Relaxed surfaces of ScAg3Sb2S6 (R3)

Miller indices refer to the conventional cell with roughly a = 6.9 Å, c = 22.1 Å. A slab's termination, or an adsorbate's site, needn't be the most stable one. Unless it was free, the lattice is the bulk crystal's, which may come from another functional.

A (10-11) slab (12 Ag, 24 S, 8 Sb and 4 Sc atoms), relaxed in r2SCAN+rVV10 with the first 22 atoms held:
48
Lattice="8.2848 0 0 -2.5406 12.5444 0 0 0 26.4234" pbc="T T F"
Sb 2.025 2.866 11.243
Sb 4.897 9.139 11.243
S 1.762 5.849 11.665
S 4.634 12.122 11.665
Ag 5.619 1.207 12.367
Ag 0.206 7.479 12.367
S 4.014 2.874 12.823
S -1.399 9.146 12.823
Sb 3.781 5.856 13.212
Sb -1.632 12.128 13.212
S 0.667 2.042 13.817
S 3.54 8.314 13.817
Ag 6.96 2.378 15.036
S 6.191 6.199 14.993
Ag 1.547 8.65 15.036
S 0.778 12.471 14.993
Sc 2.867 2.481 15.119
Ag 0.217 5.731 15.058
Sc 5.739 8.753 15.119
Ag 3.089 12.003 15.058
S 2.467 5.041 15.231
S 5.339 11.313 15.231
Sb 4.286 9.933 7.749
S 3.794 12.328 7.944
S 0.685 6.344 8.162
Ag -0.402 8.333 8.872
S 3.288 3.825 9.251
S 2.709 9.051 9.319
S -1.961 10.154 9.271
Sc 2.735 6.327 9.456
Ag 4.574 0.321 9.564
Sc 8.187 0.401 9.573
S -0.432 2.783 9.675
Ag 5.525 3.184 9.792
Ag -0.982 5.539 9.838
S 2.305 0.481 10.452
S 5.155 6.731 10.525
S -0.321 9.114 16.396
S 5.217 2.855 16.504
Sb 4.981 5.24 16.96
Ag 0.091 3.667 17.171
Sb -0.068 12.312 17.367
S 2.067 2.268 17.504
S 4.736 8.36 17.485
Ag 3.358 10.382 17.541
S 7.138 5.578 18.301
Sb -1.28 8.091 18.407
S 2.084 12.213 18.375

A (10-11) slab (6 Ag, 12 S, 4 Sb and 2 Sc atoms), relaxed in r2SCAN+rVV10 with the first 10 atoms held:
24
Lattice="6.8985 0 0 -3.4492 7.5326 0 0 0 26.0014" pbc="T T F"
Ag 1.839 2.179 10.821
Ag 5.047 2.185 10.842
Sc 0 5.947 10.904
S 4.737 4.518 11.016
S 2.15 0.271 12.173
Sb 3.449 6.601 12.79
S 0.846 5.12 13.212
Ag 0.013 3.027 13.914
S 6.063 0.874 14.37
Sb 0 6.952 14.758
S 4.628 3.233 7.783
Ag 3.334 1.406 8.468
S -0.907 6.78 8.798
Sb 3.628 5.107 8.854
S 1.341 4.153 9.655
S 2.202 7.414 10.877
S -1.981 5.766 15.819
Ag 1.497 3.799 16.254
Sc 0.173 0.318 16.515
Ag -1.362 3.498 16.461
S 2.405 1.569 16.769
S 1.626 6.209 16.933
S 5.861 1.811 18.222
Sb 3.918 0.359 18.383

A (11-23) slab (12 Ag, 24 S, 8 Sb and 4 Sc atoms), relaxed in r2SCAN+rVV10 with the first 21 atoms held:
48
Lattice="8.2848 0 0 2.8721 11.5982 0 0 0 26.3897" pbc="T T F"
Ag 5.629 5.726 11.024
S 4.014 9.274 10.999
Sc 8.279 0.001 11.13
Sb 9.193 3.878 11.108
Sb 2.025 7.705 11.186
Ag 6.96 11.529 11.241
S 7.175 2.342 11.291
S 7.88 5.976 11.689
S 8.952 10.355 11.714
Ag 5.619 9.01 12.708
S 0.447 0.165 13.682
S 2.224 7.37 13.696
Ag 2.757 0.283 14.14
S 1.142 3.83 14.115
Sc 8.279 6.156 14.246
Sb 9.193 10.033 14.224
Sb 7.438 2.261 14.302
Ag 4.088 6.085 14.357
S 7.175 8.497 14.406
S 5.008 0.533 14.805
S 6.08 4.912 14.829
S 4.103 3.117 7.83
S 5.217 6.701 7.98
S 6.383 10.893 8.148
Sb 2.261 1.379 8.176
Sb 4.001 9.012 8.299
S 1.949 7.639 8.366
Ag 7.13 5.469 8.529
S 9.137 4.213 8.634
Sc 3.197 5.397 8.552
Ag 8.607 11.41 8.694
S 10.956 11.351 8.676
Ag 5.671 2.841 9.552
S 2.222 1.341 10.701
S 3.289 5.503 11.046
Ag 2.681 3.376 15.852
S 7.506 1.956 16.837
S 8.667 6.372 16.773
Ag 2.73 6.753 16.848
Ag 1.363 0.851 16.916
Sb 7.387 8.536 17.117
Sc 5.182 0.672 17.208
Sb 6.084 4.732 17.316
Ag 3.692 9.6 17.281
S 9.447 10.066 17.311
S 4.221 3.057 17.622
S 4.948 6.984 17.604
S 5.925 10.936 17.668

A (10-14) slab (9 Ag, 18 S, 6 Sb and 3 Sc atoms), relaxed in r2SCAN+rVV10 with the first 14 atoms held:
36
Lattice="6.8985 0 0 0 10.7809 0 0 0 26.9621" pbc="T T F"
Ag 1.598 3.15 11.476
Ag 5.288 3.133 11.461
S 4.296 6.897 11.91
Sb 3.449 9.272 12.237
S 2.134 1.174 12.648
S 1.315 8.545 13.413
Sc 0 10.777 13.543
S 5.6 2.243 13.623
Ag 3.462 5.503 13.622
S 4.737 9.628 14.401
Sb 3.449 1.556 14.787
S 2.614 3.926 15.158
Ag 1.839 7.547 15.486
Ag 5.047 7.564 15.501
S 1.021 2.291 7.887
Sb 0.08 4.434 8.077
S 5.618 7.531 8.506
S 2.188 8.36 9.105
S 4.831 4.034 9.285
Ag 4.345 9.628 9.414
Sc 3.675 6.325 9.599
Ag 0.082 1.119 9.671
S 1.393 5.134 10.137
Sb 0.206 7.736 10.481
S 6.208 10.206 11.091
S 0.88 0.57 15.891
Sb 6.863 2.903 16.487
S 5.473 5.637 16.846
Ag 0.52 9.452 17.278
Sc 3.238 4.349 17.466
S 4.718 2.21 17.642
S 2.122 6.732 17.723
Ag 5.023 10.618 18.056
S 1.285 3.291 18.521
Sb 6.814 6.324 18.812
S 6.044 8.629 19.094

A (0001) slab (12 Ag, 24 S, 8 Sb and 4 Sc atoms), relaxed in r2SCAN+rVV10 with the first 18 atoms held:
48
Lattice="6.8985 0 0 0 11.9485 0 0 0 29.4292" pbc="T T F"
S 5.6 2.269 12.517
S 2.134 3.715 12.517
S 6.063 5.965 12.517
S 2.15 8.243 12.517
S 5.583 9.689 12.517
S 2.614 11.939 12.517
Ag 1.598 3.046 14.715
Ag 5.288 3.068 14.715
Ag 0.013 5.835 14.715
Ag 1.839 9.042 14.715
Ag 5.047 9.02 14.715
Ag 3.462 11.809 14.715
S 1.288 2.262 16.919
S 4.764 3.728 16.919
S 0.846 5.959 16.919
S 4.737 8.236 16.919
S 1.315 9.702 16.919
S 4.296 11.933 16.919
Ag 5.222 2.036 8.824
Ag 6.046 9.403 8.826
Ag 6.158 6.645 8.857
S 3.961 7.997 9.216
S 1.376 5.395 9.311
S 4.882 4.415 9.357
S 1.387 10.373 9.478
S 4.847 11.589 9.476
S 0.841 1.968 9.576
Sb 3.346 5.963 10.65
Sb 0.088 0.017 10.915
Sc 3.427 9.969 10.897
Sc 0.014 3.949 10.956
Sb 3.412 1.997 11.285
Sb 0.017 7.965 11.388
Sb 0 3.974 18.047
Sb 3.516 9.998 18.341
Sc 0.013 8.042 18.422
Sc 3.465 1.924 18.497
Sb 3.498 6.15 18.541
Sb 0.021 11.818 18.487
S 6.033 9.949 19.792
S 2.124 0.249 19.857
S 2.114 7.701 19.881
S 5.479 1.492 20.056
S 2.838 3.977 20.089
S 5.469 6.545 20.101
Ag 0.881 2.442 20.592
Ag 0.853 5.515 20.582
Ag 5.361 3.998 20.653

A (11-20) slab (9 Ag, 18 S, 6 Sb and 3 Sc atoms), relaxed in r2SCAN+rVV10 with the first 14 atoms held:
36
Lattice="8.2848 0 0 2.5406 10.4772 0 0 0 26.0671" pbc="T T F"
Ag 2.747 2.575 11.182
Ag 8.17 7.794 11.423
S 1.142 0.931 11.719
S 5.859 7.438 11.735
S 7.636 4.197 12.199
Sb 7.438 1.807 13.034
Sc 5.407 5.236 13.034
Ag 9.5 5.367 13.047
Sb 3.449 8.704 13.034
S 3.208 6.319 13.88
S 5.008 3.036 14.348
S 9.716 9.56 14.322
Ag 8.159 7.813 14.631
Ag 2.757 2.555 14.872
S 4.533 2.292 7.633
S 8.181 1.889 7.963
Ag 2.226 2.409 8.307
S 4.64 9.358 8.669
Sb 6.222 2.959 9.227
Ag 3.907 0.32 9.354
Sc 0.082 0.073 9.627
Sb 4.333 7.119 9.72
S 2.083 8.095 10.443
S 6.058 0.831 10.554
S 4.065 4.513 11.11
S 8.704 2.457 15.153
S 4.728 9.372 15.151
S 6.454 6.219 15.288
Sb 4.295 6.973 16.144
Sc 0.165 0.301 16.303
Sb 6.006 3.313 16.63
Ag 3.718 0.189 17.076
S 6.044 0.882 17.156
S 3.928 4.373 17.447
Ag 2.386 2.558 17.722
S 1.551 0.377 18.276

A (11-26) slab (15 Ag, 30 S, 10 Sb and 5 Sc atoms), relaxed in r2SCAN+rVV10 with the first 16 atoms held:
60
Lattice="10.7809 0 0 -4.4142 11.1032 0 0 0 27.2312" pbc="T T F"
S 4.196 8.107 11.502
Ag 7.455 6.116 12.278
Ag 9.516 0.482 12.452
S -0.283 4.19 13.251
S 0.8 0.592 13.59
Sc 1.948 2.918 13.607
Sb 0.443 6.605 13.572
S -1.932 7.513 13.571
Ag 5.085 8.601 13.63
S 3.127 5.231 13.667
S 1.464 9.442 13.655
Sb -0.906 10.355 13.697
S 4.196 1.678 14.003
Ag 3.041 10.79 14.779
Ag 5.102 5.156 14.954
S 6.083 8.864 15.752
S 4.514 5.87 8.516
S 2.612 9.484 8.647
S 5.57 2.379 8.661
Sb 7.922 0.656 8.893
S 8.902 3.661 9.086
Sb 5.271 8.151 9.146
Sc 6.588 4.667 9.325
S 7.491 7.057 9.66
S 5.859 11.024 9.919
Ag -0.537 5.41 9.975
Ag 0.167 2.361 10.062
Ag -2.594 10.807 10.117
Ag -1.348 8.217 10.525
S -0.301 10.509 10.625
Sb 4.85 1.904 10.962
S 2.373 2.955 11.022
S 0.938 6.964 11.027
Sc 1.94 9.388 11.04
Sb 3.445 5.423 11.168
S 7.34 0.715 11.328
Ag 8.731 3.496 11.64
S 5.865 4.378 11.689
S 8.892 1.336 15.706
S 7.286 5.202 16.018
Sb 0.498 0.374 16.105
Ag 5.1 2.08 16.141
S 1.454 2.901 16.172
Sc -2.417 7.578 16.151
S -1.338 10.001 16.15
Sb -0.899 4.009 16.258
S -0.023 6.462 16.532
Ag 0.946 10.3 16.862
Ag 3.168 4.255 17.033
Ag 2.205 7.373 17.432
S 4.409 6.038 17.873
Sc 8.181 1.112 18.067
S 2.826 9.791 18.193
S 5.933 2.376 18.325
Ag -0.416 8.333 18.327
Sb 5.505 8.796 18.301
Sb 6.75 4.779 18.415
S 9.229 3.448 18.599
S -2.888 7.78 18.602
S 10.388 0.065 18.805

A (10-17) slab (12 Ag, 24 S, 8 Sb and 4 Sc atoms), relaxed in r2SCAN+rVV10 with the first 19 atoms held:
48
Lattice="6.8985 0 0 -3.4492 15.7193 0 0 0 25.7767" pbc="T T F"
S 5.6 2.19 10.88
Ag 1.839 7.795 11.323
Ag 5.047 7.814 11.333
Sc -3.449 15.717 11.378
S -2.134 13.526 11.824
S 2.614 4.21 11.932
Sb 3.449 1.824 12.181
S 1.288 14.826 12.501
Ag 0.013 10.638 12.805
S -1.315 6.205 12.972
Sb 0 3.506 13.262
S 0.846 1.126 13.554
S 2.15 7.488 13.641
Sc 3.449 5.295 14.139
Ag -1.611 13.093 14.084
Ag 1.598 13.112 14.094
S 4.764 3.105 14.585
S -0.835 9.508 14.693
Sb 0 7.122 14.942
S 2.157 11.005 7.54
S 3.512 4.788 7.651
Sb 3.121 8.756 7.821
S -1.145 12.484 8.229
Ag 2.477 2.805 8.652
Sc 0.144 10.441 8.973
Ag 5.068 3.719 9.118
S 1.147 8.006 9.061
S 2.627 14.512 9.183
S 4.732 9.382 9.629
Sb 3.681 12.3 9.605
Ag 2.813 5.449 9.855
S 2.155 0.914 10.161
Sb 0.175 13.979 10.341
S 1.048 11.581 10.947
Ag 3.432 15.021 14.979
S 1.475 4.072 15.47
S 2.168 11.824 15.997
Ag 5.162 1.275 16.075
Sb 3.445 8.975 16.15
Ag 1.051 1.762 16.367
S 4.283 6.615 16.378
S -1.05 13.04 16.392
Sc -0.063 10.583 16.758
Ag 1.796 6.095 16.942
S 3.164 15.536 17.404
S 1.367 8.621 17.542
Sb 3.737 12.859 17.622
S -2.154 10.118 18.009
